Relaxed surfaces of RuRh8Ni7Mg8In8 (F-43m)

Miller indices refer to the conventional cell with roughly a = 12.4 Å. A slab's termination, or an adsorbate's site, needn't be the most stable one. Unless it was free, the lattice is the bulk crystal's, which may come from another functional.

A (110) slab (16 In, 16 Mg, 14 Ni, 16 Rh and 2 Ru atoms), relaxed in RPBE with the first 32 atoms held:
64
Lattice="8.9828 0 0 0 12.7036 0 0 0 21.1699" pbc="T T F"
Rh 0 0.016 9.468
Rh 4.491 0 9.468
Mg 2.242 1.591 9.468
Mg 6.741 1.591 9.468
Ni 0 3.176 9.468
Ni 4.491 3.181 9.468
In 2.256 4.771 9.468
In 6.727 4.771 9.468
Rh 0 6.336 9.468
Ru 4.491 6.352 9.468
Mg 2.243 7.941 9.468
Mg 6.739 7.941 9.468
Rh 0 9.528 9.468
Ni 4.491 9.522 9.468
In 2.258 11.125 9.468
In 6.724 11.125 9.468
Ni 2.242 0 11.718
Ni 6.741 0 11.718
In 0 1.581 11.725
In 4.491 1.579 11.701
Rh 2.234 3.176 11.703
Rh 6.748 3.176 11.703
Mg 0 4.761 11.71
Mg 4.491 4.762 11.717
Ni 2.249 6.352 11.71
Ni 6.733 6.352 11.71
In 0 7.931 11.727
In 4.491 7.932 11.704
Rh 2.257 9.528 11.725
Rh 6.726 9.528 11.725
Mg 0 11.114 11.712
Mg 4.491 11.113 11.718
In 0 1.555 7.054
In 4.491 1.565 7.053
Mg 0 4.733 7.134
Mg 4.491 4.725 7.121
In 0 7.916 7.073
In 4.491 7.903 7.092
Mg 0 11.095 7.135
Mg 4.491 11.106 7.12
Rh 2.267 9.471 7.333
Rh 6.715 9.471 7.333
Ni 2.25 0.09 7.405
Ni 6.732 0.09 7.405
Rh 2.242 3.101 7.356
Rh 6.741 3.101 7.356
Ni 2.255 6.42 7.416
Ni 6.728 6.42 7.416
Ni 0 3.224 13.785
Rh 0 6.285 13.825
Rh 4.491 6.33 13.835
Ni 0 9.628 13.78
Ni 4.491 9.597 13.76
Ru 0 12.634 13.846
Rh 4.491 12.632 13.829
Rh 4.491 3.201 13.85
Mg 2.25 1.572 14.082
Mg 6.733 1.572 14.082
In 2.239 4.748 14.118
In 6.744 4.748 14.118
Mg 2.239 7.929 14.051
Mg 6.744 7.929 14.051
In 2.246 11.094 14.12
In 6.737 11.094 14.12

A (110) slab (16 In, 16 Mg, 14 Ni, 16 Rh and 2 Ru atoms), relaxed in RPBE with the first 32 atoms held:
64
Lattice="8.9828 0 0 0 12.7036 0 0 0 21.1699" pbc="T T F"
In 0 1.555 5.804
In 4.491 1.565 5.803
In 0 7.916 5.823
In 4.491 7.903 5.842
Mg 0 4.733 5.884
Mg 4.491 4.725 5.871
Mg 0 11.095 5.885
Mg 4.491 11.106 5.87
Rh 2.242 3.101 6.106
Rh 6.741 3.101 6.106
Rh 2.267 9.471 6.083
Rh 6.715 9.471 6.083
Ni 2.25 0.09 6.155
Ni 6.732 0.09 6.155
Ni 2.255 6.42 6.166
Ni 6.728 6.42 6.166
Rh 0 0.016 8.218
Rh 4.491 0 8.218
Mg 2.242 1.591 8.218
Mg 6.741 1.591 8.218
Ni 0 3.176 8.218
Ni 4.491 3.181 8.218
In 2.256 4.771 8.218
In 6.727 4.771 8.218
Rh 0 6.336 8.218
Ru 4.491 6.352 8.218
Mg 2.243 7.941 8.218
Mg 6.739 7.941 8.218
Rh 0 9.528 8.218
Ni 4.491 9.522 8.218
In 2.258 11.125 8.218
In 6.724 11.125 8.218
In 0 1.585 10.43
In 4.491 1.587 10.418
Mg 0 4.775 10.384
Mg 4.491 4.756 10.431
In 0 7.937 10.448
In 4.491 7.944 10.41
Mg 0 11.133 10.372
Mg 4.491 11.143 10.386
Rh 2.224 3.186 10.502
Rh 6.759 3.186 10.502
Ni 2.254 6.342 10.498
Ni 6.729 6.342 10.498
Rh 2.253 9.543 10.53
Rh 6.729 9.543 10.53
Ni 2.232 12.699 10.518
Ni 6.751 12.699 10.518
Ni 0 3.259 12.482
Rh 0 6.266 12.533
Rh 4.491 6.339 12.549
Ni 4.491 9.626 12.456
Ni 0 9.674 12.478
Ru 0 12.618 12.542
Rh 4.491 12.636 12.542
Rh 4.491 3.201 12.583
Mg 2.239 1.573 12.84
Mg 6.744 1.573 12.84
Mg 2.228 7.931 12.801
Mg 6.754 7.931 12.801
In 2.249 4.756 12.884
In 6.734 4.756 12.884
In 2.253 11.106 12.889
In 6.73 11.106 12.889

A (110) slab (16 In, 16 Mg, 14 Ni, 16 Rh and 2 Ru atoms), relaxed in RPBE with the first 32 atoms held:
64
Lattice="8.9828 0 0 0 12.7036 0 0 0 21.1699" pbc="T T F"
Mg 2.25 1.572 5.838
Mg 6.733 1.572 5.838
In 2.239 4.748 5.802
In 6.744 4.748 5.802
In 2.246 11.094 5.8
In 6.737 11.094 5.8
Mg 2.239 7.929 5.869
Mg 6.744 7.929 5.869
Ni 0 3.224 6.135
Rh 4.491 3.201 6.07
Rh 0 6.285 6.095
Rh 4.491 6.33 6.085
Ni 0 9.628 6.14
Ru 0 12.634 6.074
Rh 4.491 12.632 6.091
Ni 4.491 9.597 6.16
Ni 2.242 0 8.202
Ni 6.741 0 8.202
In 0 1.581 8.195
In 4.491 1.579 8.218
Rh 2.234 3.176 8.217
Rh 6.748 3.176 8.217
Mg 0 4.761 8.21
Mg 4.491 4.762 8.203
Ni 2.249 6.352 8.209
Ni 6.733 6.352 8.209
In 0 7.931 8.193
In 4.491 7.932 8.216
Rh 2.257 9.528 8.194
Rh 6.726 9.528 8.194
Mg 0 11.114 8.208
Mg 4.491 11.113 8.202
Mg 2.241 1.604 10.364
Mg 6.741 1.604 10.364
In 2.253 4.761 10.409
In 6.73 4.761 10.409
Mg 2.242 7.967 10.371
Mg 6.74 7.967 10.371
In 2.264 11.132 10.416
In 6.719 11.132 10.416
Rh 0 0.023 10.514
Rh 4.491 0.021 10.504
Ni 0 3.172 10.462
Ni 4.491 3.173 10.495
Rh 0 6.342 10.513
Ru 4.491 6.359 10.543
Rh 0 9.533 10.473
Ni 4.491 9.515 10.491
Ni 2.259 6.44 12.443
Ni 6.723 6.44 12.443
Ni 2.249 0.123 12.466
Ni 6.734 0.123 12.466
Rh 2.245 3.085 12.519
Rh 6.738 3.085 12.519
Rh 2.273 9.47 12.549
Rh 6.71 9.47 12.549
Mg 0 4.724 12.783
Mg 4.491 4.714 12.819
Mg 0 11.099 12.792
Mg 4.491 11.114 12.806
In 0 1.569 12.878
In 4.491 1.571 12.888
In 0 7.93 12.851
In 4.491 7.918 12.862

A (110) slab with N added as an adsorbate (16 In, 16 Mg, 1 N, 14 Ni, 16 Rh and 2 Ru atoms), relaxed in RPBE with the first 32 atoms held:
65
Lattice="8.9828 0 0 0 12.7036 0 0 0 21.1699" pbc="T T F"
In 0 1.555 5.804
In 4.491 1.565 5.803
In 0 7.916 5.823
In 4.491 7.903 5.842
Mg 0 4.733 5.884
Mg 4.491 4.725 5.871
Mg 0 11.095 5.885
Mg 4.491 11.106 5.87
Rh 2.242 3.101 6.106
Rh 6.741 3.101 6.106
Rh 2.267 9.471 6.083
Rh 6.715 9.471 6.083
Ni 2.25 0.09 6.155
Ni 6.732 0.09 6.155
Ni 2.255 6.42 6.166
Ni 6.728 6.42 6.166
Rh 0 0.016 8.218
Rh 4.491 0 8.218
Mg 2.242 1.591 8.218
Mg 6.741 1.591 8.218
Ni 0 3.176 8.218
Ni 4.491 3.181 8.218
In 2.256 4.771 8.218
In 6.727 4.771 8.218
Rh 0 6.336 8.218
Ru 4.491 6.352 8.218
Mg 2.243 7.941 8.218
Mg 6.739 7.941 8.218
Rh 0 9.528 8.218
Ni 4.491 9.522 8.218
In 2.258 11.125 8.218
In 6.724 11.125 8.218
Mg 0 11.121 10.326
In 0 1.588 10.406
In 4.491 1.582 10.427
Mg 0 4.76 10.384
Mg 4.491 4.765 10.434
In 0 7.932 10.449
In 4.491 7.964 10.4
Mg 4.491 11.146 10.404
Rh 2.211 3.189 10.517
Rh 6.771 3.189 10.517
Ni 2.25 6.348 10.498
Ni 6.733 6.348 10.498
Rh 2.238 9.557 10.54
Rh 6.744 9.558 10.54
Ni 2.193 12.688 10.565
Ni 6.79 12.688 10.565
Rh 0 6.235 12.519
Rh 4.491 6.39 12.543
Ni 4.491 9.596 12.479
Ni 0 9.717 12.456
Rh 4.491 3.198 12.578
Ni 0 3.278 12.636
Ru 0 12.582 12.644
Rh 4.491 12.648 12.557
Mg 2.216 7.94 12.811
Mg 6.767 7.94 12.811
Mg 2.288 1.592 12.875
Mg 6.695 1.592 12.875
In 2.295 4.786 12.887
In 6.688 4.786 12.887
In 2.308 11.072 12.933
In 6.675 11.072 12.933
N 0 1.584 13.256

A (110) slab with O added as an adsorbate (16 In, 16 Mg, 14 Ni, 1 O, 16 Rh and 2 Ru atoms), relaxed in RPBE with the first 32 atoms held:
65
Lattice="8.9828 0 0 0 12.7036 0 0 0 21.1699" pbc="T T F"
In 0 1.555 5.804
In 4.491 1.565 5.803
In 0 7.916 5.823
In 4.491 7.903 5.842
Mg 0 4.733 5.884
Mg 4.491 4.725 5.871
Mg 0 11.095 5.885
Mg 4.491 11.106 5.87
Rh 2.242 3.101 6.106
Rh 6.741 3.101 6.106
Rh 2.267 9.471 6.083
Rh 6.715 9.471 6.083
Ni 2.25 0.09 6.155
Ni 6.732 0.09 6.155
Ni 2.255 6.42 6.166
Ni 6.728 6.42 6.166
Rh 0 0.016 8.218
Rh 4.491 0 8.218
Mg 2.242 1.591 8.218
Mg 6.741 1.591 8.218
Ni 0 3.176 8.218
Ni 4.491 3.181 8.218
In 2.256 4.771 8.218
In 6.727 4.771 8.218
Rh 0 6.336 8.218
Ru 4.491 6.352 8.218
Mg 2.243 7.941 8.218
Mg 6.739 7.941 8.218
Rh 0 9.528 8.218
Ni 4.491 9.522 8.218
In 2.258 11.125 8.218
In 6.724 11.125 8.218
Mg 0.001 11.131 10.329
In -0.001 1.576 10.433
In 4.492 1.593 10.406
Mg 0 4.756 10.363
In 4.492 7.959 10.378
Mg 4.491 11.155 10.437
Rh 2.211 3.183 10.521
Rh 6.771 3.183 10.521
Mg 4.491 4.764 10.464
Ni 2.25 6.352 10.491
Ni 6.732 6.351 10.491
In 0 7.935 10.453
Rh 2.246 9.551 10.529
Rh 6.737 9.552 10.53
Ni 2.209 0.005 10.571
Ni 6.774 0.003 10.572
Rh 8.981 6.211 12.5
Ni 4.489 9.503 12.485
Ni 8.981 9.741 12.451
Rh 4.489 0.047 12.584
Rh 4.49 3.122 12.603
Ni 8.981 3.44 12.613
Rh 4.49 6.452 12.557
Ru 8.98 12.452 12.623
Mg 2.161 7.938 12.815
Mg 6.818 7.938 12.815
Mg 2.12 1.616 12.895
Mg 6.86 1.617 12.895
In 2.332 4.796 12.878
In 6.647 4.796 12.878
In 2.349 11.078 12.89
In 6.629 11.078 12.892
O 8.981 1.648 13.349

A (110) slab with O added as an adsorbate (16 In, 16 Mg, 14 Ni, 1 O, 16 Rh and 2 Ru atoms), relaxed in RPBE with the first 32 atoms held:
65
Lattice="8.9828 0 0 0 12.7036 0 0 0 21.1699" pbc="T T F"
In 0 1.555 5.804
In 4.491 1.565 5.803
In 0 7.916 5.823
In 4.491 7.903 5.842
Mg 0 4.733 5.884
Mg 4.491 4.725 5.871
Mg 0 11.095 5.885
Mg 4.491 11.106 5.87
Rh 2.242 3.101 6.106
Rh 6.741 3.101 6.106
Rh 2.267 9.471 6.083
Rh 6.715 9.471 6.083
Ni 2.25 0.09 6.155
Ni 6.732 0.09 6.155
Ni 2.255 6.42 6.166
Ni 6.728 6.42 6.166
Rh 0 0.016 8.218
Rh 4.491 0 8.218
Mg 2.242 1.591 8.218
Mg 6.741 1.591 8.218
Ni 0 3.176 8.218
Ni 4.491 3.181 8.218
In 2.256 4.771 8.218
In 6.727 4.771 8.218
Rh 0 6.336 8.218
Ru 4.491 6.352 8.218
Mg 2.243 7.941 8.218
Mg 6.739 7.941 8.218
Rh 0 9.528 8.218
Ni 4.491 9.522 8.218
In 2.258 11.125 8.218
In 6.724 11.125 8.218
In 4.485 1.583 10.436
In 8.975 1.581 10.394
Mg 0.003 4.747 10.427
Mg 4.486 4.766 10.4
In 8.975 7.94 10.448
In 4.497 7.954 10.416
Mg 0.017 11.146 10.377
Mg 4.487 11.133 10.356
Rh 2.215 3.169 10.505
Rh 6.767 3.187 10.517
Ni 6.73 6.344 10.497
Ni 2.246 6.354 10.494
Rh 2.249 9.542 10.524
Rh 6.738 9.563 10.537
Ni 6.774 12.683 10.547
Ni 2.215 0.026 10.561
Rh 4.47 6.328 12.533
Rh 8.945 6.285 12.544
Ni 4.454 9.665 12.454
Ni 8.921 9.704 12.47
Rh 4.422 12.553 12.516
Ni 8.882 3.029 12.624
Rh 4.448 3.281 12.552
Ru 8.919 0.048 12.674
Mg 2.213 7.938 12.804
Mg 6.698 7.947 12.806
Mg 6.508 1.564 12.854
In 2.196 4.77 12.859
In 6.723 4.75 12.885
In 2.175 11.087 12.881
In 6.7 11.115 12.91
Mg 2.387 1.592 13.007
O 0.49 1.604 13.728
